Relaxed structures from a DFT study of these cases:
- the etch step (*Si)2(*SiH)SiH + Br2(g) → (*Si)(*SiH)SiHBr + *SiBr (Br2 breaking the Si-Si back bond) on Si(100)-(2×1), with one H on each dimer atom
- the etch step Br2(g) → Br (on its neighbour Si) + Br (on the site's own Si), with the surface's Si-Si parted (the first reaction of Br2 near the Si-Si back bond of (*Si)2(*SiH)SiH) on Si(100)-(2×1), with one H on each dimer atom

They can include metastable forms and reference structures, such as a clean host or a free molecule. Learned potentials proposed many of the starting structures, and made any amorphous part.

A slab (Br2H24Si56), relaxed in r2SCAN+rVV10 with the first 32 atoms held:
82
Lattice="10.8715 0 0 0 10.8715 0 0 0 27.5" pbc="T T F"
H 0.806 0.806 6.005
H 6.239 0.804 6
H 1.912 1.912 6.005
H 7.35 1.914 6
H 3.524 3.524 6.005
H 8.957 3.522 6
H 4.63 4.63 6.005
H 10.068 4.632 6
H 0.804 6.239 6
H 6.242 6.242 6.005
H 7.348 7.348 6.005
H 1.914 7.35 6
H 3.522 8.957 6
H 8.959 8.959 6.005
H 4.632 10.068 6
H 10.066 10.066 6.005
Si 0 0 6.928
Si 5.436 0 6.928
Si 2.718 2.718 6.928
Si 8.154 2.718 6.928
Si 0 5.436 6.928
Si 5.436 5.436 6.928
Si 2.718 8.154 6.928
Si 8.154 8.154 6.928
Si 4.077 1.359 8.287
Si 9.513 1.359 8.287
Si 1.359 4.077 8.287
Si 6.795 4.077 8.287
Si 4.077 6.795 8.287
Si 9.513 6.795 8.287
Si 1.359 9.513 8.287
Si 6.795 9.513 8.287
Si 8.131 0.023 9.641
Si 5.458 2.695 9.643
Si 10.849 2.741 9.644
Si 8.178 5.412 9.644
Si 2.694 5.458 9.643
Si 0.023 8.128 9.643
Si 5.412 8.177 9.643
Si 2.74 10.85 9.644
Si 1.36 1.361 10.92
Si 4.073 4.074 10.919
Si 6.797 6.796 10.916
Si 9.513 9.514 10.914
Si 6.796 1.359 11.081
Si 9.515 4.078 11.086
Si 1.355 6.79 11.085
Si 4.076 9.513 11.083
Si -0.001 0 12.231
Si 2.712 2.722 12.241
Si 5.435 5.438 12.228
Si 8.155 8.157 12.232
Si 5.435 0.005 12.481
Si 8.16 2.712 12.483
Si 0.003 5.43 12.495
Si 2.713 8.153 12.479
Si 9.595 1.281 13.728
Si 4 1.435 13.725
Si 1.432 3.997 13.747
Si 6.709 4.137 13.715
Si 4.145 6.715 13.718
Si 9.444 6.879 13.726
Si 6.874 9.446 13.721
Si 1.279 9.586 13.721
Si 2.216 0.496 14.941
Si 7.617 5.962 14.885
Si 5.921 7.669 14.933
Si 8.66 10.368 14.948
Si 0.513 2.195 14.958
Si 4.922 3.225 14.95
Si 3.225 4.934 14.954
Si 10.365 8.667 14.954
H 2.596 0.113 16.332
H 5.312 2.849 16.341
H 2.864 5.328 16.345
H 7.927 5.588 16.33
H 5.566 8.02 16.338
H 10.749 8.295 16.346
H 8.278 10.746 16.34
H 0.144 2.527 16.36
Br 9.763 5.181 17.295
Br 0.768 4.651 18.61

A slab (Br2H24Si56), relaxed in r2SCAN+rVV10 with the first 32 atoms held:
82
Lattice="10.8715 0 0 0 10.8715 0 0 0 27.5" pbc="T T F"
H 0.806 0.806 6.005
H 6.239 0.804 6
H 1.912 1.912 6.005
H 7.35 1.914 6
H 3.524 3.524 6.005
H 8.957 3.522 6
H 4.63 4.63 6.005
H 10.068 4.632 6
H 0.804 6.239 6
H 6.242 6.242 6.005
H 7.348 7.348 6.005
H 1.914 7.35 6
H 3.522 8.957 6
H 8.959 8.959 6.005
H 4.632 10.068 6
H 10.066 10.066 6.005
Si 0 0 6.928
Si 5.436 0 6.928
Si 2.718 2.718 6.928
Si 8.154 2.718 6.928
Si 0 5.436 6.928
Si 5.436 5.436 6.928
Si 2.718 8.154 6.928
Si 8.154 8.154 6.928
Si 4.077 1.359 8.287
Si 9.513 1.359 8.287
Si 1.359 4.077 8.287
Si 6.795 4.077 8.287
Si 4.077 6.795 8.287
Si 9.513 6.795 8.287
Si 1.359 9.513 8.287
Si 6.795 9.513 8.287
Si 8.131 0.021 9.644
Si 5.459 2.694 9.643
Si 10.848 2.743 9.643
Si 8.177 5.413 9.643
Si 2.693 5.459 9.644
Si 0.023 8.13 9.644
Si 5.414 8.176 9.644
Si 2.741 10.849 9.641
Si 1.357 1.358 10.914
Si 4.074 4.075 10.916
Si 6.799 6.797 10.919
Si 9.512 9.51 10.92
Si 6.796 1.358 11.083
Si 9.516 4.082 11.085
Si 1.357 6.793 11.086
Si 4.076 9.512 11.081
Si 0 0.001 12.23
Si 2.716 2.715 12.231
Si 5.436 5.433 12.228
Si 8.159 8.149 12.243
Si 8.159 2.719 12.479
Si 10.869 5.442 12.495
Si 2.711 8.16 12.483
Si 5.436 10.866 12.481
Si 9.592 1.286 13.72
Si 3.997 1.425 13.72
Si 1.426 3.992 13.726
Si 6.727 4.157 13.717
Si 4.162 6.736 13.715
Si 9.439 6.875 13.75
Si 6.872 9.436 13.726
Si 1.276 9.592 13.727
Si 2.21 0.503 14.948
Si 4.951 3.202 14.931
Si 3.255 4.909 14.882
Si 8.655 10.376 14.941
Si 0.506 2.205 14.954
Si 7.645 5.937 14.955
Si 5.948 7.647 14.95
Si 10.359 8.679 14.958
H 2.593 0.122 16.339
H 0.119 2.578 16.345
H 5.305 2.852 16.338
H 2.951 5.282 16.33
H 8.003 5.539 16.346
H 5.555 8.024 16.34
H 8.274 10.761 16.331
H 10.73 8.349 16.36
Br 1.125 5.698 17.285
Br 10.123 6.227 18.608

A slab (Br2H24Si56), relaxed in r2SCAN+rVV10 with the first 32 atoms held:
82
Lattice="10.8715 0 0 0 10.8715 0 0 0 27.5" pbc="T T F"
H 0.806 0.806 6.005
H 6.239 0.804 6
H 1.912 1.912 6.005
H 7.35 1.914 6
H 3.524 3.524 6.005
H 8.957 3.522 6
H 4.63 4.63 6.005
H 10.068 4.632 6
H 0.804 6.239 6
H 6.242 6.242 6.005
H 7.348 7.348 6.005
H 1.914 7.35 6
H 3.522 8.957 6
H 8.959 8.959 6.005
H 4.632 10.068 6
H 10.066 10.066 6.005
Si 0 0 6.928
Si 5.436 0 6.928
Si 2.718 2.718 6.928
Si 8.154 2.718 6.928
Si 0 5.436 6.928
Si 5.436 5.436 6.928
Si 2.718 8.154 6.928
Si 8.154 8.154 6.928
Si 4.077 1.359 8.287
Si 9.513 1.359 8.287
Si 1.359 4.077 8.287
Si 6.795 4.077 8.287
Si 4.077 6.795 8.287
Si 9.513 6.795 8.287
Si 1.359 9.513 8.287
Si 6.795 9.513 8.287
Si 8.131 0.023 9.641
Si 5.458 2.696 9.644
Si 10.848 2.741 9.643
Si 8.175 5.413 9.644
Si 2.695 5.459 9.643
Si 0.025 8.13 9.643
Si 5.412 8.176 9.644
Si 2.742 10.847 9.643
Si 1.358 1.356 10.915
Si 4.08 4.081 10.919
Si 6.792 6.794 10.92
Si 9.511 9.511 10.914
Si 6.794 1.358 11.081
Si 9.512 4.078 11.083
Si 1.364 6.798 11.085
Si 4.076 9.51 11.086
Si 2.716 2.718 12.228
Si 5.431 5.442 12.243
Si 8.154 8.154 12.231
Si 10.868 10.87 12.23
Si 8.148 2.719 12.48
Si 0.001 5.441 12.478
Si 2.725 8.151 12.495
Si 5.442 10.864 12.483
Si 9.578 1.279 13.719
Si 4.018 1.444 13.716
Si 1.438 4.009 13.716
Si 6.719 4.154 13.725
Si 9.441 6.874 13.72
Si 6.873 9.429 13.728
Si 1.273 9.58 13.725
Si 4.157 6.722 13.752
Si 2.189 0.537 14.881
Si 0.483 2.234 14.931
Si 7.66 5.936 14.939
Si 8.657 10.364 14.947
Si 4.929 3.232 14.95
Si 3.218 4.927 14.954
Si 5.963 7.639 14.958
Si 10.359 8.66 14.953
H 2.565 0.234 16.329
H 0.132 2.588 16.337
H 5.305 2.841 16.34
H 2.819 5.283 16.344
H 8.044 5.555 16.33
H 10.734 8.274 16.344
H 8.278 10.748 16.339
H 5.641 8.01 16.362
Br 3.017 9.268 17.251
Br 3.573 7.386 18.552

A slab (Br2H24Si56), relaxed in r2SCAN+rVV10 with the first 32 atoms held:
82
Lattice="10.8715 0 0 0 10.8715 0 0 0 27.5" pbc="T T F"
H 0.806 0.806 6.005
H 6.239 0.804 6
H 1.912 1.912 6.005
H 7.35 1.914 6
H 3.524 3.524 6.005
H 8.957 3.522 6
H 4.63 4.63 6.005
H 10.068 4.632 6
H 0.804 6.239 6
H 6.242 6.242 6.005
H 7.348 7.348 6.005
H 1.914 7.35 6
H 3.522 8.957 6
H 8.959 8.959 6.005
H 4.632 10.068 6
H 10.066 10.066 6.005
Si 0 0 6.928
Si 5.436 0 6.928
Si 2.718 2.718 6.928
Si 8.154 2.718 6.928
Si 0 5.436 6.928
Si 5.436 5.436 6.928
Si 2.718 8.154 6.928
Si 8.154 8.154 6.928
Si 4.077 1.359 8.287
Si 9.513 1.359 8.287
Si 1.359 4.077 8.287
Si 6.795 4.077 8.287
Si 4.077 6.795 8.287
Si 9.513 6.795 8.287
Si 1.359 9.513 8.287
Si 6.795 9.513 8.287
Si 8.132 0.022 9.644
Si 5.459 2.695 9.642
Si 10.848 2.743 9.643
Si 8.177 5.413 9.644
Si 2.693 5.459 9.643
Si 0.023 8.13 9.643
Si 5.414 8.176 9.644
Si 2.742 10.848 9.643
Si 1.36 1.362 10.916
Si 4.078 4.078 10.914
Si 6.797 6.796 10.921
Si 9.51 9.509 10.92
Si 6.795 1.36 11.081
Si 9.513 4.078 11.086
Si 1.354 6.792 11.085
Si 4.078 9.512 11.083
Si 0.003 0.001 12.228
Si 2.722 2.72 12.231
Si 5.434 5.436 12.231
Si 8.159 8.148 12.243
Si 5.442 -0.001 12.482
Si 8.148 2.724 12.483
Si 10.865 5.438 12.494
Si 2.717 8.149 12.479
Si 9.572 1.274 13.717
Si 4.011 1.439 13.72
Si 1.444 4.009 13.725
Si 6.715 4.159 13.726
Si 4.15 6.717 13.722
Si 9.434 6.867 13.75
Si 6.872 9.436 13.727
Si 1.28 9.582 13.716
Si 2.234 0.486 14.933
Si 0.528 2.182 14.885
Si 4.932 3.226 14.948
Si 5.934 7.651 14.941
Si 3.23 4.931 14.955
Si 7.63 5.947 14.956
Si 10.372 8.662 14.952
Si 8.662 10.358 14.951
H 2.587 0.13 16.338
H 0.154 2.494 16.332
H 5.311 2.841 16.339
H 2.855 5.317 16.345
H 5.559 8.026 16.337
H 10.769 8.306 16.343
H 8.289 10.745 16.344
H 7.953 5.575 16.359
Br 10.622 4.328 17.289
Br 10.094 6.231 18.572

A slab (Br2H24Si56), relaxed in r2SCAN+rVV10 with the first 32 atoms held:
82
Lattice="10.8715 0 0 0 10.8715 0 0 0 27.5" pbc="T T F"
H 0.806 0.806 6.005
H 6.239 0.804 6
H 1.912 1.912 6.005
H 7.35 1.914 6
H 3.524 3.524 6.005
H 8.957 3.522 6
H 4.63 4.63 6.005
H 10.068 4.632 6
H 0.804 6.239 6
H 6.242 6.242 6.005
H 7.348 7.348 6.005
H 1.914 7.35 6
H 3.522 8.957 6
H 8.959 8.959 6.005
H 4.632 10.068 6
H 10.066 10.066 6.005
Si 0 0 6.928
Si 5.436 0 6.928
Si 2.718 2.718 6.928
Si 8.154 2.718 6.928
Si 0 5.436 6.928
Si 5.436 5.436 6.928
Si 2.718 8.154 6.928
Si 8.154 8.154 6.928
Si 4.077 1.359 8.287
Si 9.513 1.359 8.287
Si 1.359 4.077 8.287
Si 6.795 4.077 8.287
Si 4.077 6.795 8.287
Si 9.513 6.795 8.287
Si 1.359 9.513 8.287
Si 6.795 9.513 8.287
Si 8.129 0.024 9.643
Si 5.457 2.695 9.643
Si 10.848 2.741 9.644
Si 8.179 5.412 9.642
Si 2.695 5.457 9.643
Si 0.024 8.129 9.643
Si 5.413 8.177 9.644
Si 2.741 10.85 9.644
Si 1.361 1.363 10.92
Si 4.076 4.076 10.919
Si 6.797 6.794 10.914
Si 9.51 9.511 10.914
Si 6.792 1.359 11.083
Si 9.513 4.077 11.086
Si 1.358 6.791 11.083
Si 4.077 9.516 11.083
Si 2.718 2.722 12.243
Si 5.442 5.433 12.228
Si 8.154 8.153 12.232
Si 0.005 10.866 12.227
Si 5.435 0.003 12.489
Si 8.146 2.722 12.484
Si 10.87 5.435 12.489
Si 2.72 8.15 12.476
Si 9.572 1.268 13.711
Si 4.003 1.441 13.735
Si 1.44 4.012 13.741
Si 6.712 4.153 13.733
Si 4.159 6.718 13.71
Si 9.433 6.871 13.726
Si 6.87 9.434 13.724
Si 1.282 9.579 13.717
Si 2.218 0.485 14.94
Si 0.515 2.183 14.902
Si 7.644 5.943 14.947
Si 5.94 7.645 14.941
Si 10.367 8.656 14.945
Si 8.66 10.355 14.947
Si 4.923 3.231 14.964
Si 3.233 4.948 14.954
H 2.574 0.107 16.337
H 0.061 2.523 16.314
H 2.878 5.387 16.331
H 8.025 5.567 16.34
H 5.557 8.028 16.331
H 10.749 8.281 16.338
H 8.286 10.747 16.337
H 5.303 2.854 16.356
Br 1.615 2.989 17.835
Br 3.182 3.598 19.46

A slab (Br2H24Si56), relaxed in r2SCAN+rVV10 with the first 32 atoms held:
82
Lattice="10.8715 0 0 0 10.8715 0 0 0 27.5" pbc="T T F"
H 0.806 0.806 6.005
H 6.239 0.804 6
H 1.912 1.912 6.005
H 7.35 1.914 6
H 3.524 3.524 6.005
H 8.957 3.522 6
H 4.63 4.63 6.005
H 10.068 4.632 6
H 0.804 6.239 6
H 6.242 6.242 6.005
H 7.348 7.348 6.005
H 1.914 7.35 6
H 3.522 8.957 6
H 8.959 8.959 6.005
H 4.632 10.068 6
H 10.066 10.066 6.005
Si 0 0 6.928
Si 5.436 0 6.928
Si 2.718 2.718 6.928
Si 8.154 2.718 6.928
Si 0 5.436 6.928
Si 5.436 5.436 6.928
Si 2.718 8.154 6.928
Si 8.154 8.154 6.928
Si 4.077 1.359 8.287
Si 9.513 1.359 8.287
Si 1.359 4.077 8.287
Si 6.795 4.077 8.287
Si 4.077 6.795 8.287
Si 9.513 6.795 8.287
Si 1.359 9.513 8.287
Si 6.795 9.513 8.287
Si 8.131 0.021 9.644
Si 5.459 2.694 9.643
Si 10.848 2.743 9.643
Si 8.178 5.413 9.643
Si 2.693 5.459 9.644
Si 0.023 8.13 9.644
Si 5.414 8.176 9.644
Si 2.741 10.849 9.641
Si 1.358 1.358 10.914
Si 4.074 4.075 10.916
Si 6.799 6.797 10.919
Si 9.512 9.51 10.92
Si 6.796 1.358 11.083
Si 9.516 4.082 11.085
Si 1.357 6.793 11.086
Si 4.075 9.512 11.08
Si 0 0.001 12.23
Si 2.716 2.715 12.232
Si 5.437 5.433 12.227
Si 8.16 8.149 12.243
Si 8.159 2.719 12.479
Si 10.869 5.442 12.495
Si 2.711 8.16 12.482
Si 5.436 10.866 12.481
Si 9.592 1.286 13.72
Si 3.997 1.424 13.72
Si 1.425 3.991 13.727
Si 6.727 4.156 13.716
Si 4.163 6.736 13.714
Si 6.871 9.436 13.725
Si 1.276 9.591 13.727
Si 9.44 6.874 13.75
Si 2.21 0.503 14.948
Si 4.952 3.201 14.93
Si 3.255 4.909 14.881
Si 5.948 7.646 14.95
Si 8.655 10.376 14.94
Si 0.505 2.204 14.955
Si 7.645 5.937 14.954
Si 10.358 8.679 14.958
H 2.594 0.123 16.339
H 0.119 2.577 16.346
H 5.306 2.852 16.337
H 2.957 5.283 16.33
H 8.002 5.538 16.344
H 5.556 8.024 16.339
H 8.273 10.761 16.331
H 10.73 8.352 16.361
Br 1.12 5.696 17.264
Br 10.112 6.222 18.581

A slab (Br2H24Si56), relaxed in r2SCAN+rVV10 with the first 32 atoms held:
82
Lattice="10.8715 0 0 0 10.8715 0 0 0 27.5" pbc="T T F"
H 0.806 0.806 6.005
H 6.239 0.804 6
H 1.912 1.912 6.005
H 7.35 1.914 6
H 3.524 3.524 6.005
H 8.957 3.522 6
H 4.63 4.63 6.005
H 10.068 4.632 6
H 0.804 6.239 6
H 6.242 6.242 6.005
H 7.348 7.348 6.005
H 1.914 7.35 6
H 3.522 8.957 6
H 8.959 8.959 6.005
H 4.632 10.068 6
H 10.066 10.066 6.005
Si 0 0 6.928
Si 5.436 0 6.928
Si 2.718 2.718 6.928
Si 8.154 2.718 6.928
Si 0 5.436 6.928
Si 5.436 5.436 6.928
Si 2.718 8.154 6.928
Si 8.154 8.154 6.928
Si 4.077 1.359 8.287
Si 9.513 1.359 8.287
Si 1.359 4.077 8.287
Si 6.795 4.077 8.287
Si 4.077 6.795 8.287
Si 9.513 6.795 8.287
Si 1.359 9.513 8.287
Si 6.795 9.513 8.287
Si 8.133 0.023 9.633
Si 0.019 2.72 9.627
Si 8.143 5.431 9.608
Si 2.703 5.457 9.648
Si 0.036 8.123 9.643
Si 5.398 8.177 9.645
Si 5.449 2.694 9.65
Si 2.737 10.862 9.697
Si 4.092 4.098 10.943
Si 9.492 4.055 10.941
Si 6.781 6.803 10.916
Si 9.536 9.527 10.894
Si 1.406 1.44 11.025
Si 6.777 1.335 11.07
Si 1.364 6.775 11.093
Si 4.045 9.449 11.13
Si 8.125 8.204 12.187
Si 0.054 10.842 12.23
Si 5.492 5.397 12.264
Si 10.73 5.447 12.345
Si 8.242 2.678 12.365
Si 2.751 2.889 12.416
Si 5.388 10.863 12.474
Si 2.73 8.032 12.599
Si 6.929 4.127 13.626
Si 9.424 6.936 13.64
Si 9.571 1.219 13.664
Si 6.822 9.426 13.696
Si 4.064 1.477 13.783
Si 1.085 4.056 13.779
Si 1.318 9.575 13.764
Si 4.206 6.524 13.872
Si 7.737 5.94 14.908
Si 5.997 7.605 14.946
Si 10.327 8.695 14.916
Si 8.602 10.361 14.907
Si 2.23 0.533 14.964
Si 0.424 2.132 14.954
Si 5.473 2.955 14.978
Si 3.998 4.691 15.486
Br 1.007 5.707 15.458
H 2.784 3.838 15.569
H 6.099 2.349 16.188
H 0.012 2.498 16.339
H 8.167 5.544 16.28
H 5.683 8.027 16.339
H 10.619 8.292 16.322
H 8.239 10.782 16.292
H 2.56 0.174 16.375
Br 4.296 5.458 17.567

A slab (Br2H24Si56), relaxed in r2SCAN+rVV10 with the first 32 atoms held:
82
Lattice="10.8715 0 0 0 10.8715 0 0 0 27.5" pbc="T T F"
H 0.806 0.806 6.005
H 6.239 0.804 6
H 1.912 1.912 6.005
H 7.35 1.914 6
H 3.524 3.524 6.005
H 8.957 3.522 6
H 4.63 4.63 6.005
H 10.068 4.632 6
H 0.804 6.239 6
H 6.242 6.242 6.005
H 7.348 7.348 6.005
H 1.914 7.35 6
H 3.522 8.957 6
H 8.959 8.959 6.005
H 4.632 10.068 6
H 10.066 10.066 6.005
Si 0 0 6.928
Si 5.436 0 6.928
Si 2.718 2.718 6.928
Si 8.154 2.718 6.928
Si 0 5.436 6.928
Si 5.436 5.436 6.928
Si 2.718 8.154 6.928
Si 8.154 8.154 6.928
Si 4.077 1.359 8.287
Si 9.513 1.359 8.287
Si 1.359 4.077 8.287
Si 6.795 4.077 8.287
Si 4.077 6.795 8.287
Si 9.513 6.795 8.287
Si 1.359 9.513 8.287
Si 6.795 9.513 8.287
Si 8.132 0.025 9.634
Si 5.452 2.703 9.648
Si 10.87 2.725 9.629
Si 8.131 5.435 9.613
Si 2.709 5.455 9.643
Si 0.047 8.118 9.642
Si 5.401 8.175 9.652
Si 2.741 10.853 9.687
Si 4.104 4.112 10.944
Si 6.774 6.801 10.941
Si 9.541 9.522 10.88
Si 1.395 1.42 10.988
Si 9.454 4.05 10.958
Si 6.777 1.347 11.068
Si 1.387 6.773 11.093
Si 4.057 9.459 11.136
Si 8.156 8.196 12.185
Si 0.046 10.843 12.22
Si 2.758 2.841 12.346
Si 5.468 5.413 12.312
Si 10.752 5.422 12.312
Si 8.192 2.688 12.419
Si 5.406 0.01 12.477
Si 2.75 8.046 12.61
Si 9.46 6.901 13.623
Si 9.581 1.225 13.668
Si 1.124 3.977 13.664
Si 6.84 4.113 13.711
Si 6.897 9.49 13.675
Si 1.309 9.566 13.744
Si 4.01 1.457 13.767
Si 4.274 6.641 13.931
Si 0.438 2.134 14.931
Si 7.759 5.958 14.893
Si 6.102 7.704 14.921
Si 10.357 8.653 14.911
Si 8.666 10.358 14.918
Si 2.206 0.506 14.957
Si 5.258 2.979 15.042
Br 1.305 5.567 15.308
Si 4.425 5.045 15.796
H 5.917 2.33 16.215
H 0.039 2.564 16.3
H 5.75 5.498 16.317
H 8.206 5.603 16.271
H 5.776 8.076 16.33
H 10.685 8.235 16.305
H 8.284 10.759 16.304
H 2.564 0.149 16.36
Br 3.43 5.007 17.816
